Relaxed structures from a DFT study of Ca on Zn's site at the inversion domain boundary of the type IDB* on (10-10) in ZnO (P63mc)

They can include metastable forms and reference structures, such as a clean host or a free molecule. Learned potentials proposed many of the starting structures, and made any amorphous part.

A guest at one site (CaO144Zn143), relaxed in r2SCAN:
288
Lattice="9.7068 0 0 0 10.4233 0 0 0 33.7427" pbc="T T T"
O 3.263 3.215 0.844
O 9.679 3.214 0.844
Zn 3.256 10.394 0.793
Zn 9.686 10.394 0.793
O 6.471 3.196 0.863
Zn 3.256 5.186 0.854
Zn 6.471 5.175 0.868
Zn 9.687 5.186 0.854
O 0.007 8.411 0.863
O 3.229 8.411 0.863
O 6.471 8.421 0.867
Zn 6.471 10.398 0.865
O 1.618 0.668 1.575
Zn 1.618 2.623 1.739
O 4.844 0.581 1.806
O 8.099 0.581 1.806
Zn 4.855 2.565 1.801
Zn 8.087 2.565 1.801
O 1.618 5.746 1.795
O 4.86 5.82 1.801
O 8.083 5.82 1.801
Zn 1.618 7.724 1.781
Zn 4.852 7.798 1.8
Zn 8.091 7.798 1.8
Ca 1.618 0.02 3.666
O 1.618 3.121 3.669
O 4.874 3.216 3.658
O 8.069 3.216 3.658
Zn 1.618 5.138 3.675
Zn 4.87 5.188 3.667
Zn 8.073 5.187 3.667
O 1.618 8.231 3.67
O 4.845 8.407 3.677
O 8.097 8.407 3.677
Zn 4.888 10.39 3.689
Zn 8.055 10.39 3.69
O 6.472 0.601 4.635
Zn 3.282 2.621 4.638
Zn 6.471 2.57 4.611
Zn 9.661 2.621 4.638
O 3.24 5.744 4.619
O 9.703 5.744 4.619
O 6.471 5.819 4.619
Zn 3.248 7.717 4.615
Zn 9.695 7.717 4.614
Zn 6.471 7.792 4.608
O 3.406 0.67 4.73
O 9.537 0.669 4.73
O 3.24 3.221 6.515
O 6.471 3.21 6.482
O 9.703 3.221 6.515
Zn 3.237 5.195 6.52
Zn 6.471 5.192 6.496
Zn 9.706 5.195 6.52
O 3.24 8.419 6.468
O 6.472 8.43 6.475
O 9.703 8.419 6.468
Zn 6.472 10.414 6.511
Zn 3.276 10.405 6.552
Zn 9.667 10.405 6.552
O 1.618 0.566 7.417
Zn 1.618 2.6 7.4
Zn 4.862 2.607 7.413
Zn 8.081 2.607 7.413
O 1.618 5.814 7.412
O 4.86 5.804 7.413
O 8.083 5.804 7.413
Zn 1.618 7.842 7.39
Zn 4.858 7.831 7.395
Zn 8.085 7.831 7.395
O 4.88 0.582 7.469
O 8.063 0.582 7.469
Zn 1.618 0.628 9.39
Zn 4.863 0.642 9.425
Zn 8.08 0.642 9.425
O 1.618 2.654 9.369
O 4.856 2.671 9.382
O 8.087 2.671 9.382
Zn 4.855 5.846 9.382
Zn 8.088 5.846 9.382
Zn 1.618 5.856 9.38
O 1.618 7.885 9.359
O 4.854 7.876 9.363
O 8.089 7.876 9.363
O 0.003 0.035 10.307
O 3.234 0.035 10.307
O 6.472 0.03 10.332
Zn 0.005 3.27 10.279
Zn 3.231 3.27 10.279
Zn 6.471 3.275 10.292
O 0.003 5.251 10.29
O 3.234 5.251 10.29
O 6.471 5.254 10.298
Zn 3.237 8.479 10.276
Zn 6.471 8.475 10.279
Zn 9.706 8.479 10.275
Zn 0.003 0.676 12.173
Zn 3.234 0.676 12.173
Zn 6.471 0.677 12.192
O 0.001 2.651 12.157
O 3.235 2.651 12.157
O 6.471 2.651 12.167
Zn 0.001 5.886 12.162
Zn 3.236 5.886 12.162
Zn 6.471 5.887 12.168
O 0 7.86 12.153
O 3.236 7.86 12.153
O 6.471 7.86 12.158
O 1.618 0.041 13.096
O 4.849 0.041 13.1
O 8.094 0.041 13.1
Zn 1.618 3.277 13.087
Zn 4.851 3.277 13.089
Zn 8.092 3.277 13.089
O 1.618 5.255 13.087
O 4.852 5.255 13.088
O 8.091 5.255 13.088
Zn 1.618 8.486 13.083
Zn 4.852 8.487 13.085
Zn 8.091 8.487 13.085
Zn 1.618 0.671 14.962
Zn 4.852 0.671 14.965
Zn 8.091 0.672 14.965
O 1.618 2.648 14.955
O 4.853 2.648 14.957
O 8.09 2.648 14.957
Zn 1.618 5.883 14.955
Zn 4.853 5.883 14.956
Zn 8.09 5.883 14.956
O 1.618 7.859 14.952
O 4.853 7.859 14.954
O 8.09 7.859 14.954
O 0.002 0.041 15.891
O 3.234 0.041 15.891
O 6.471 0.041 15.889
Zn 0.001 3.277 15.887
Zn 3.235 3.277 15.887
Zn 6.471 3.276 15.885
O 0.001 5.254 15.885
O 3.235 5.254 15.885
O 6.471 5.254 15.885
Zn 0.001 8.487 15.884
Zn 3.235 8.487 15.884
Zn 6.471 8.487 15.883
Zn 0.001 0.67 17.757
Zn 3.235 0.669 17.757
Zn 6.471 0.669 17.756
O 0 2.647 17.753
O 3.236 2.647 17.753
O 6.471 2.647 17.752
Zn 0 5.881 17.753
Zn 3.236 5.881 17.753
Zn 6.471 5.881 17.752
O 0 7.858 17.751
O 3.236 7.858 17.751
O 6.471 7.858 17.75
O 1.618 0.04 18.685
O 4.854 0.04 18.684
O 8.089 0.04 18.684
Zn 1.618 3.276 18.682
Zn 4.854 3.276 18.681
Zn 8.089 3.276 18.681
O 1.618 5.253 18.683
O 4.854 5.253 18.682
O 8.089 5.253 18.682
Zn 1.618 8.487 18.68
Zn 4.854 8.487 18.68
Zn 8.089 8.487 18.68
O 1.618 2.645 20.548
O 4.854 2.645 20.548
O 8.089 2.645 20.548
O 1.618 7.857 20.547
O 4.853 7.857 20.547
O 8.089 7.857 20.547
Zn 1.618 0.668 20.552
Zn 4.854 0.668 20.552
Zn 8.089 0.668 20.552
Zn 1.618 5.879 20.551
Zn 4.854 5.879 20.551
Zn 8.089 5.879 20.551
O 0 0.04 21.478
O 3.236 0.04 21.478
O 6.471 0.04 21.478
Zn 0 3.278 21.471
Zn 3.236 3.278 21.471
Zn 6.471 3.278 21.471
O 0 5.252 21.479
O 3.236 5.252 21.479
O 6.471 5.251 21.479
Zn 0 8.489 21.47
Zn 3.236 8.489 21.47
Zn 6.471 8.489 21.47
O 0.001 2.639 23.34
O 3.235 2.639 23.34
O 6.471 2.639 23.34
O 0.001 7.849 23.339
O 3.235 7.849 23.339
O 6.471 7.849 23.339
Zn 0.001 0.659 23.354
Zn 3.235 0.659 23.354
Zn 6.471 0.659 23.354
Zn 0.001 5.87 23.356
Zn 3.235 5.87 23.356
Zn 6.471 5.87 23.356
Zn 4.853 3.239 24.248
Zn 8.09 3.239 24.248
Zn 1.618 8.449 24.249
Zn 4.853 8.448 24.247
Zn 8.09 8.448 24.247
O 1.618 0.054 24.262
O 4.853 0.053 24.258
O 8.09 0.053 24.258
Zn 1.618 3.238 24.25
O 1.618 5.267 24.266
O 4.853 5.267 24.264
O 8.09 5.267 24.264
Zn 1.618 0.014 26.229
Zn 4.851 0.013 26.224
Zn 8.092 0.013 26.224
O 1.618 3.197 26.217
O 4.852 3.197 26.215
O 8.091 3.197 26.215
Zn 1.618 5.225 26.233
Zn 4.852 5.225 26.231
Zn 8.091 5.225 26.231
O 1.618 8.408 26.217
O 4.852 8.408 26.215
O 8.09 8.408 26.215
O 0 0.613 27.136
O 3.236 0.613 27.136
O 6.471 0.614 27.125
Zn 0 2.593 27.125
Zn 3.235 2.593 27.125
Zn 6.471 2.593 27.119
O 0 5.824 27.144
O 3.236 5.824 27.144
O 6.471 5.824 27.139
Zn 0 7.804 27.125
Zn 3.236 7.804 27.126
Zn 6.471 7.802 27.12
O 0 3.211 29.003
O 3.236 3.211 29.003
O 6.471 3.212 28.996
Zn 0.001 5.185 29.012
Zn 3.235 5.185 29.012
Zn 6.471 5.184 29.008
O 0 8.421 29.004
O 3.236 8.421 29.004
O 6.471 8.419 28.999
Zn -0.001 10.396 29.004
Zn 3.237 10.396 29.004
Zn 6.471 10.392 28.987
O 1.618 0.607 29.92
O 4.861 0.605 29.915
O 8.082 0.605 29.915
Zn 1.618 2.584 29.931
Zn 4.856 2.583 29.926
Zn 8.087 2.583 29.926
O 1.618 5.817 29.939
O 4.855 5.815 29.935
O 8.088 5.815 29.935
Zn 1.618 7.795 29.932
Zn 4.855 7.792 29.929
Zn 8.088 7.792 29.929
O 1.618 3.209 31.803
O 4.86 3.211 31.794
O 8.083 3.211 31.794
Zn 1.618 5.186 31.806
Zn 4.856 5.186 31.802
Zn 8.086 5.186 31.802
O 1.618 8.423 31.802
O 4.859 8.414 31.801
O 8.083 8.414 31.801
Zn 1.618 10.402 31.788
Zn 4.875 10.391 31.775
Zn 8.068 10.391 31.775
O 3.257 0.603 32.679
O 6.471 0.601 32.739
O 9.686 0.603 32.679
Zn 3.243 2.578 32.722
Zn 6.471 2.581 32.734
Zn 9.7 2.578 32.722
O 3.238 5.818 32.733
O 6.471 5.809 32.744
O 9.705 5.817 32.733
Zn 3.237 7.794 32.73
Zn 6.471 7.786 32.743
Zn 9.706 7.794 32.73

A guest at one site (CaO144Zn143), relaxed in r2SCAN:
288
Lattice="9.7068 0 0 0 10.4233 0 0 0 33.7427" pbc="T T T"
O 3.407 3.28 0.755
O 9.536 3.28 0.755
Zn 3.282 5.235 0.839
Zn 9.661 5.235 0.84
O 6.472 3.213 0.85
Zn 6.472 5.186 0.868
O 3.24 8.359 0.866
O 6.472 8.432 0.865
O 9.703 8.359 0.866
Zn 3.247 10.336 0.863
Zn 9.696 10.336 0.863
Zn 6.472 10.408 0.867
O 1.618 0.424 1.814
O 4.846 0.594 1.807
O 8.097 0.594 1.807
Ca 1.618 2.637 1.823
Zn 4.888 2.576 1.797
Zn 8.055 2.576 1.797
O 1.618 5.731 1.816
O 4.874 5.828 1.825
O 8.069 5.828 1.825
Zn 1.618 7.747 1.81
Zn 4.87 7.799 1.817
Zn 8.073 7.799 1.818
O 4.844 3.194 3.679
O 8.099 3.194 3.679
Zn 1.618 5.236 3.747
Zn 4.855 5.179 3.683
Zn 8.088 5.179 3.683
O 1.618 8.361 3.688
O 4.86 8.432 3.682
O 8.083 8.432 3.682
Zn 1.618 10.339 3.704
Zn 4.853 10.411 3.685
Zn 8.09 10.411 3.685
O 1.618 3.281 3.915
O 0.006 0.598 4.621
O 3.23 0.598 4.621
O 6.471 0.609 4.618
Zn 6.471 2.583 4.612
O 3.264 5.827 4.638
O 6.471 5.808 4.618
O 9.679 5.827 4.638
Zn 3.256 7.795 4.623
Zn 6.471 7.784 4.61
Zn 9.687 7.795 4.623
Zn 3.257 2.578 4.687
Zn 9.686 2.578 4.688
O 3.257 3.222 6.545
O 6.471 3.219 6.482
O 9.685 3.222 6.546
Zn 3.243 5.199 6.512
Zn 6.471 5.202 6.499
Zn 9.7 5.199 6.512
O 3.238 8.435 6.49
O 6.471 8.428 6.478
O 9.705 8.435 6.49
Zn 3.237 10.415 6.509
Zn 6.471 10.407 6.495
Zn 9.705 10.415 6.509
O 1.618 0.597 7.413
O 4.859 0.586 7.417
O 8.084 0.586 7.417
Zn 1.618 2.629 7.415
Zn 4.876 2.617 7.428
Zn 8.066 2.617 7.428
O 1.618 5.804 7.409
O 4.86 5.807 7.418
O 8.082 5.808 7.418
Zn 1.618 7.831 7.395
Zn 4.857 7.834 7.4
Zn 8.086 7.834 7.4
Zn 1.618 0.63 9.382
Zn 4.854 0.62 9.387
Zn 8.087 0.62 9.387
O 4.86 2.649 9.389
O 8.082 2.649 9.389
O 1.618 2.656 9.382
Zn 1.618 5.84 9.378
Zn 4.855 5.844 9.384
Zn 8.087 5.844 9.384
O 1.618 7.869 9.364
O 4.854 7.873 9.368
O 8.088 7.873 9.368
O 0.002 0.028 10.293
O 3.234 0.028 10.293
O 6.471 0.026 10.299
Zn 3.237 3.262 10.282
Zn 6.471 3.264 10.298
Zn 9.705 3.262 10.282
O -0.001 5.242 10.29
O 3.236 5.242 10.29
O 6.471 5.243 10.297
Zn 0.002 8.472 10.276
Zn 3.233 8.472 10.276
Zn 6.471 8.47 10.281
Zn 0 0.669 12.162
Zn 3.235 0.669 12.162
Zn 6.471 0.668 12.167
O -0.001 2.642 12.159
O 3.235 2.642 12.159
O 6.471 2.641 12.17
Zn 0 5.88 12.16
Zn 3.235 5.88 12.16
Zn 6.471 5.88 12.167
O 0 7.853 12.153
O 3.235 7.853 12.153
O 6.471 7.853 12.158
O 1.617 0.036 13.086
O 4.851 0.035 13.088
O 8.09 0.035 13.088
Zn 1.617 3.27 13.085
Zn 4.85 3.27 13.09
Zn 8.091 3.27 13.09
O 1.617 5.248 13.085
O 4.851 5.248 13.087
O 8.09 5.248 13.087
Zn 1.617 8.481 13.082
Zn 4.851 8.481 13.083
Zn 8.09 8.481 13.083
Zn 1.617 0.666 14.953
Zn 4.852 0.665 14.955
Zn 8.089 0.665 14.955
O 1.617 2.643 14.953
O 4.852 2.642 14.956
O 8.089 2.642 14.956
Zn 1.617 5.878 14.952
Zn 4.852 5.878 14.954
Zn 8.089 5.878 14.954
O 1.617 7.855 14.95
O 4.852 7.855 14.952
O 8.089 7.855 14.952
O 0 0.037 15.884
O 3.234 0.037 15.884
O 6.471 0.037 15.883
Zn 0 3.272 15.883
Zn 3.234 3.272 15.883
Zn 6.471 3.272 15.883
O 0 5.249 15.883
O 3.234 5.249 15.883
O 6.471 5.249 15.882
Zn 0 8.483 15.881
Zn 3.234 8.483 15.881
Zn 6.471 8.483 15.881
O -0.001 2.643 17.749
O 3.235 2.643 17.749
O 6.47 2.643 17.75
Zn -0.001 5.878 17.749
Zn 3.235 5.878 17.75
Zn 6.47 5.878 17.749
O -0.001 7.855 17.748
O 3.235 7.855 17.748
O 6.47 7.855 17.748
Zn -0.001 0.666 17.75
Zn 3.235 0.666 17.751
Zn 6.47 0.666 17.75
O 1.617 0.038 18.68
O 4.853 0.038 18.681
O 8.088 0.038 18.68
Zn 1.617 3.273 18.677
Zn 4.853 3.273 18.677
Zn 8.088 3.273 18.677
O 8.088 5.25 18.679
O 1.617 5.25 18.679
O 4.853 5.25 18.679
Zn 1.617 8.485 18.678
Zn 4.853 8.485 18.678
Zn 8.088 8.485 18.678
Zn 1.617 0.666 20.549
Zn 4.853 0.666 20.549
Zn 8.088 0.666 20.549
O 1.617 2.643 20.543
O 4.853 2.644 20.544
O 8.088 2.644 20.544
Zn 1.617 5.878 20.547
Zn 4.853 5.878 20.547
Zn 8.088 5.878 20.547
O 1.617 7.856 20.545
O 4.853 7.856 20.545
O 8.088 7.856 20.545
O -0.001 0.039 21.477
O 3.235 0.039 21.477
O 6.471 0.039 21.477
Zn 0 3.277 21.465
Zn 3.235 3.277 21.465
Zn 6.471 3.277 21.466
O 0 5.251 21.475
O 3.235 5.251 21.475
O 6.471 5.251 21.475
Zn -0.001 8.489 21.468
Zn 3.235 8.489 21.468
Zn 6.471 8.489 21.468
O 0.001 2.637 23.332
O 3.234 2.637 23.332
O 6.471 2.638 23.334
O 0 7.851 23.337
O 3.234 7.851 23.337
O 6.471 7.851 23.338
Zn 0 0.658 23.354
Zn 3.234 0.658 23.354
Zn 6.471 0.658 23.355
Zn 0 5.871 23.351
Zn 3.234 5.871 23.351
Zn 6.471 5.871 23.351
Zn 1.617 3.239 24.242
Zn 4.851 3.24 24.238
Zn 8.09 3.24 24.238
Zn 1.617 8.449 24.249
Zn 4.852 8.449 24.247
Zn 8.089 8.449 24.247
O 1.617 0.054 24.264
O 4.852 0.054 24.262
O 8.089 0.054 24.262
O 1.617 5.267 24.26
O 4.852 5.267 24.258
O 8.089 5.267 24.257
Zn 1.618 0.011 26.231
Zn 4.851 0.011 26.23
Zn 8.091 0.011 26.23
O 1.618 3.196 26.208
O 4.848 3.195 26.203
O 8.094 3.195 26.203
Zn 1.618 5.224 26.228
Zn 4.851 5.224 26.225
Zn 8.091 5.224 26.225
O 1.618 8.407 26.216
O 4.851 8.407 26.215
O 8.091 8.407 26.215
O 0 0.611 27.143
O 3.235 0.611 27.143
O 6.471 0.609 27.136
Zn 0.002 2.591 27.116
Zn 3.233 2.591 27.116
Zn 6.471 2.589 27.096
O 0 5.823 27.138
O 3.235 5.823 27.138
O 6.471 5.825 27.129
Zn 0 7.802 27.126
Zn 3.235 7.802 27.126
Zn 6.471 7.803 27.12
O 0.004 3.212 28.992
O 3.232 3.212 28.992
O 6.471 3.215 28.965
Zn 3.237 5.186 29.008
Zn 6.471 5.187 28.999
Zn 9.706 5.186 29.008
O 0.001 8.421 29.004
O 3.234 8.421 29.004
O 6.471 8.422 28.998
Zn 0.003 10.394 29.012
Zn 3.233 10.394 29.012
Zn 6.471 10.394 29.005
O 1.618 0.607 29.94
O 4.854 0.602 29.933
O 8.088 0.602 29.933
Zn 1.618 2.586 29.925
Zn 4.862 2.58 29.894
Zn 8.08 2.58 29.894
O 1.618 5.814 29.934
O 4.857 5.822 29.926
O 8.086 5.822 29.926
Zn 1.618 7.792 29.934
Zn 4.855 7.798 29.931
Zn 8.087 7.798 29.931
O 4.879 3.215 31.749
O 8.064 3.215 31.749
O 1.618 3.195 31.803
Zn 1.618 5.176 31.801
Zn 4.861 5.188 31.793
Zn 8.082 5.188 31.793
O 1.618 8.434 31.799
O 4.86 8.428 31.8
O 8.083 8.428 31.8
Zn 1.618 10.411 31.811
Zn 4.859 10.405 31.804
Zn 8.084 10.405 31.804
O 6.471 0.613 32.743
Zn 3.278 2.582 32.687
Zn 6.472 2.595 32.725
Zn 9.665 2.582 32.687
O 3.238 5.827 32.709
O 6.471 5.818 32.742
O 9.705 5.827 32.709
Zn 3.237 7.799 32.719
Zn 6.471 7.796 32.741
Zn 9.706 7.799 32.719
O 3.24 0.598 32.751
O 9.703 0.598 32.751

A guest at one site (CaO144Zn143), relaxed in r2SCAN:
288
Lattice="9.7068 0 0 0 10.4233 0 0 0 33.7427" pbc="T T T"
Ca 0 0.028 0.86
O 0 3.124 0.867
O 3.256 3.22 0.857
O 6.451 3.22 0.857
Zn 0 5.141 0.872
Zn 3.252 5.191 0.864
Zn 6.455 5.191 0.864
O 0 8.239 0.868
O 3.228 8.411 0.875
O 6.479 8.411 0.875
Zn 3.271 10.393 0.885
Zn 6.436 10.393 0.885
O 4.854 0.606 1.833
Zn 1.664 2.627 1.842
Zn 4.854 2.577 1.814
Zn 8.043 2.627 1.842
O 1.622 5.751 1.818
O 4.854 5.824 1.818
O 8.085 5.751 1.818
Zn 1.63 7.727 1.819
Zn 8.077 7.727 1.819
Zn 4.854 7.8 1.815
O 1.789 0.672 1.928
O 7.918 0.672 1.928
O 1.62 3.22 3.716
O 4.854 3.21 3.683
O 8.087 3.22 3.716
Zn 1.619 5.192 3.709
Zn 4.854 5.189 3.686
Zn 8.088 5.192 3.709
O 1.622 8.414 3.674
O 4.854 8.429 3.681
O 8.085 8.414 3.674
Zn 1.66 10.399 3.74
Zn 4.854 10.411 3.702
Zn 8.047 10.399 3.74
O 0 0.587 4.621
Zn 0 2.565 4.618
Zn 3.243 2.577 4.627
Zn 6.464 2.577 4.627
O 0 5.826 4.626
O 3.242 5.82 4.625
O 6.465 5.82 4.625
Zn 0 7.801 4.608
Zn 3.241 7.794 4.615
Zn 6.466 7.794 4.615
O 3.262 0.607 4.676
O 6.446 0.607 4.676
O 0 3.212 6.488
O 3.24 3.219 6.496
O 6.467 3.219 6.496
Zn 0 5.193 6.499
Zn 3.238 5.198 6.503
Zn 6.469 5.198 6.503
O 0 8.429 6.48
O 3.236 8.423 6.487
O 6.471 8.424 6.487
Zn 0 10.409 6.508
Zn 3.244 10.403 6.54
Zn 6.464 10.403 6.54
O 1.614 0.589 7.422
O 4.854 0.588 7.449
O 8.093 0.589 7.422
Zn 1.619 2.618 7.4
Zn 4.854 2.616 7.411
Zn 8.088 2.618 7.4
O 1.617 5.798 7.41
O 4.854 5.799 7.416
O 8.09 5.798 7.41
Zn 1.615 7.826 7.393
Zn 4.854 7.824 7.399
Zn 8.092 7.826 7.393
Zn 1.616 0.634 9.389
Zn 4.854 0.638 9.41
Zn 8.091 0.634 9.389
O 1.618 2.662 9.368
O 4.854 2.666 9.379
O 8.089 2.662 9.368
Zn 1.618 5.843 9.378
Zn 4.854 5.842 9.383
Zn 8.09 5.843 9.378
O 1.618 7.872 9.361
O 4.854 7.872 9.367
O 8.09 7.872 9.361
O 0 0.031 10.297
O 3.231 0.031 10.301
O 6.477 0.031 10.301
Zn 0 3.266 10.276
Zn 3.233 3.268 10.28
Zn 6.475 3.268 10.28
O 0 5.245 10.29
O 3.234 5.247 10.292
O 6.473 5.247 10.292
Zn 0 8.475 10.272
Zn 3.234 8.475 10.274
Zn 6.473 8.475 10.274
Zn 0 0.672 12.164
Zn 3.234 0.672 12.168
Zn 6.474 0.672 12.168
O 0 2.646 12.153
O 3.235 2.646 12.156
O 6.473 2.646 12.156
Zn 0 5.883 12.159
Zn 3.235 5.884 12.161
Zn 6.472 5.884 12.161
O 0 7.857 12.15
O 3.235 7.857 12.152
O 6.472 7.857 12.152
O 1.616 0.038 13.089
O 4.854 0.039 13.087
O 8.091 0.038 13.089
Zn 1.617 3.273 13.083
Zn 4.854 3.273 13.082
Zn 8.091 3.273 13.083
O 1.617 5.251 13.084
O 4.854 5.251 13.084
O 8.09 5.251 13.084
Zn 1.617 8.484 13.08
Zn 4.854 8.484 13.079
Zn 8.09 8.484 13.08
O 1.618 7.856 14.949
O 4.854 7.856 14.948
O 8.089 7.856 14.949
Zn 1.618 0.668 14.955
Zn 4.854 0.668 14.954
Zn 8.09 0.668 14.955
O 1.618 2.645 14.951
O 4.854 2.645 14.95
O 8.09 2.645 14.951
Zn 1.618 5.88 14.951
Zn 4.854 5.88 14.951
Zn 8.09 5.88 14.951
O 0 0.038 15.882
O 3.236 0.038 15.882
O 6.472 0.038 15.882
Zn 0 3.273 15.881
Zn 3.236 3.273 15.88
Zn 6.472 3.273 15.88
O 0 5.25 15.881
O 3.236 5.25 15.881
O 6.472 5.25 15.881
Zn 0 8.484 15.879
Zn 3.236 8.484 15.878
Zn 6.472 8.484 15.878
Zn 0 0.667 17.748
Zn 3.236 0.667 17.748
Zn 6.472 0.667 17.748
O 0 2.644 17.747
O 3.236 2.644 17.747
O 6.472 2.644 17.747
Zn 0 5.878 17.748
Zn 3.236 5.878 17.748
Zn 6.472 5.878 17.748
O 0 7.855 17.745
O 3.236 7.855 17.745
O 6.472 7.855 17.745
O 1.618 0.038 18.676
O 4.854 0.038 18.676
O 8.089 0.038 18.676
Zn 1.618 3.273 18.676
Zn 4.854 3.273 18.676
Zn 8.089 3.273 18.676
O 1.618 5.25 18.678
O 4.854 5.25 18.678
O 8.089 5.25 18.678
Zn 1.618 8.484 18.675
Zn 4.854 8.484 18.675
Zn 8.09 8.484 18.675
Zn 1.617 0.665 20.544
Zn 4.854 0.665 20.544
Zn 8.09 0.665 20.544
O 1.617 2.643 20.543
O 4.854 2.643 20.543
O 8.09 2.643 20.543
Zn 1.618 5.877 20.546
Zn 4.854 5.877 20.546
Zn 8.09 5.877 20.546
O 1.617 7.854 20.542
O 4.854 7.854 20.542
O 8.09 7.854 20.542
O 0 0.038 21.472
O 3.235 0.037 21.469
O 6.472 0.037 21.469
Zn 0 3.276 21.467
Zn 3.235 3.275 21.465
Zn 6.472 3.275 21.465
O 0 5.249 21.475
O 3.236 5.249 21.473
O 6.472 5.249 21.473
Zn 0 8.487 21.467
Zn 3.235 8.487 21.464
Zn 6.472 8.487 21.464
Zn 0 0.657 23.349
Zn 3.234 0.658 23.344
Zn 6.474 0.658 23.344
O 0 2.637 23.336
O 3.235 2.637 23.334
O 6.473 2.637 23.334
O 0 7.848 23.335
O 3.234 7.846 23.332
O 6.474 7.846 23.332
Zn 0 5.868 23.352
Zn 3.234 5.867 23.35
Zn 6.473 5.867 23.35
O 4.854 0.047 24.242
Zn 1.618 3.237 24.247
Zn 4.854 3.238 24.241
Zn 8.09 3.237 24.247
Zn 1.618 8.447 24.245
Zn 4.854 8.442 24.238
Zn 8.089 8.447 24.245
O 1.619 0.051 24.254
O 8.089 0.051 24.254
O 1.618 5.265 24.262
O 4.854 5.267 24.257
O 8.09 5.265 24.262
Zn 1.619 0.015 26.221
Zn 4.854 0.013 26.204
Zn 8.088 0.015 26.221
O 1.618 3.198 26.214
O 4.854 3.198 26.207
O 8.089 3.198 26.214
Zn 1.617 5.225 26.23
Zn 4.854 5.225 26.225
Zn 8.09 5.225 26.23
O 1.619 8.408 26.213
O 4.854 8.406 26.207
O 8.089 8.408 26.213
O 0 0.616 27.122
O 3.243 0.614 27.117
O 6.464 0.614 27.117
Zn 0 2.595 27.123
Zn 3.238 2.594 27.118
Zn 6.469 2.594 27.118
O 0 5.825 27.141
O 3.237 5.824 27.138
O 6.47 5.824 27.138
Zn 0 7.805 27.123
Zn 3.238 7.802 27.119
Zn 6.47 7.802 27.119
O 0 3.212 29.002
O 3.242 3.214 28.993
O 6.465 3.214 28.993
Zn 0 5.186 29.011
Zn 3.239 5.187 29.007
Zn 6.469 5.187 29.007
O 0 8.426 29.001
O 3.242 8.417 28.999
O 6.465 8.417 28.999
Zn 0 10.402 28.992
Zn 3.257 10.39 28.979
Zn 6.45 10.39 28.979
O 1.639 0.607 29.876
O 4.854 0.605 29.937
O 8.068 0.607 29.876
Zn 1.625 2.582 29.92
Zn 4.854 2.586 29.931
Zn 8.082 2.582 29.92
O 1.62 5.821 29.931
O 4.854 5.813 29.943
O 8.087 5.821 29.931
Zn 1.619 7.799 29.926
Zn 4.854 7.79 29.94
Zn 8.088 7.799 29.926
Zn 1.639 10.397 31.733
Zn 8.068 10.397 31.733
O 1.646 3.219 31.785
O 4.854 3.2 31.804
O 8.061 3.219 31.785
Zn 1.638 5.19 31.796
Zn 4.854 5.179 31.81
Zn 8.07 5.19 31.796
O 1.612 8.414 31.804
O 4.854 8.425 31.807
O 8.095 8.414 31.804
Zn 4.854 10.402 31.805
O 0 0.674 32.512
O 3.226 0.586 32.746
O 6.481 0.586 32.746
Zn 0 2.628 32.68
Zn 3.237 2.57 32.743
Zn 6.47 2.57 32.743
O 0 5.751 32.737
O 3.242 5.824 32.743
O 6.465 5.824 32.743
Zn 0 7.729 32.723
Zn 3.235 7.802 32.742
Zn 6.472 7.802 32.742
